Relaxed crystal structures

AlSi3As (Cc), relaxed in r2SCAN+rVV10:
{"group": "Cc", "cell": {"a": 12.444, "b": 5.584, "c": 8.793, "beta": 135.18}, "sites": [["As", "4a", 0, 0.8608, 0], ["Al", "4a", 0.2039, 0.1253, 0.3089], ["Si", "4a", 0.8009, 0.1127, 0.7024], ["Si", "4a", 0.0978, 0.6117, 0.8978], ["Si", "4a", 0.8997, 0.6386, 0.1111]]}

CdAl2SnSb4 (I-42m), relaxed in r2SCAN+rVV10:
{"group": "I-42m", "cell": {"a": 6.332, "c": 12.614}, "sites": [["Cd", "2a", 0, 0, 0], ["Sn", "2b", 0, 0, 0.5], ["Al", "4d", 0, 0.5, 0.25], ["Sb", "8i", 0.2484, 0.2484, 0.133]]}

InGa2Al2Sb5 (R3m), relaxed in r2SCAN+rVV10:
{"group": "R3m", "cell": {"a": 4.388, "c": 53.89}, "sites": [["In", "3a", 0, 0, 0], ["Ga", "3a", 0, 0, 0.4014], ["Ga", "3a", 0, 0, 0.5978], ["Al", "3a", 0, 0, 0.8], ["Al", "3a", 0, 0, 0.1991], ["Sb", "3a", 0, 0, 0.0522], ["Sb", "3a", 0, 0, 0.4506], ["Sb", "3a", 0, 0, 0.8496], ["Sb", "3a", 0, 0, 0.2486], ["Sb", "3a", 0, 0, 0.6466]]}

InGaAl2Sb4 (R3m), relaxed in r2SCAN+rVV10:
{"group": "R3m", "cell": {"a": 4.406, "c": 43.259}, "sites": [["In", "3a", 0, 0, 0], ["Al", "3a", 0, 0, 0.7514], ["Ga", "3a", 0, 0, 0.4995], ["Al", "3a", 0, 0, 0.2471], ["Sb", "3a", 0, 0, 0.0651], ["Sb", "3a", 0, 0, 0.8131], ["Sb", "3a", 0, 0, 0.5608], ["Sb", "3a", 0, 0, 0.3085]]}

GaAlSb2 (P3m1), relaxed in r2SCAN:
{"group": "P3m1", "cell": {"a": 4.34, "c": 7.153}, "sites": [["Al", "1b", "1/3", "2/3", 0], ["Sb", "1b", "1/3", "2/3", 0.3755], ["Ga", "1c", "2/3", "1/3", 0.5014], ["Sb", "1c", "2/3", "1/3", 0.8739]]}

GaAlSb2 (P3m1), relaxed in r2SCAN+rVV10:
{"group": "P3m1", "cell": {"a": 4.322, "c": 7.128}, "sites": [["Al", "1b", "1/3", "2/3", 0], ["Sb", "1b", "1/3", "2/3", 0.3755], ["Ga", "1c", "2/3", "1/3", 0.5013], ["Sb", "1c", "2/3", "1/3", 0.8735]]}
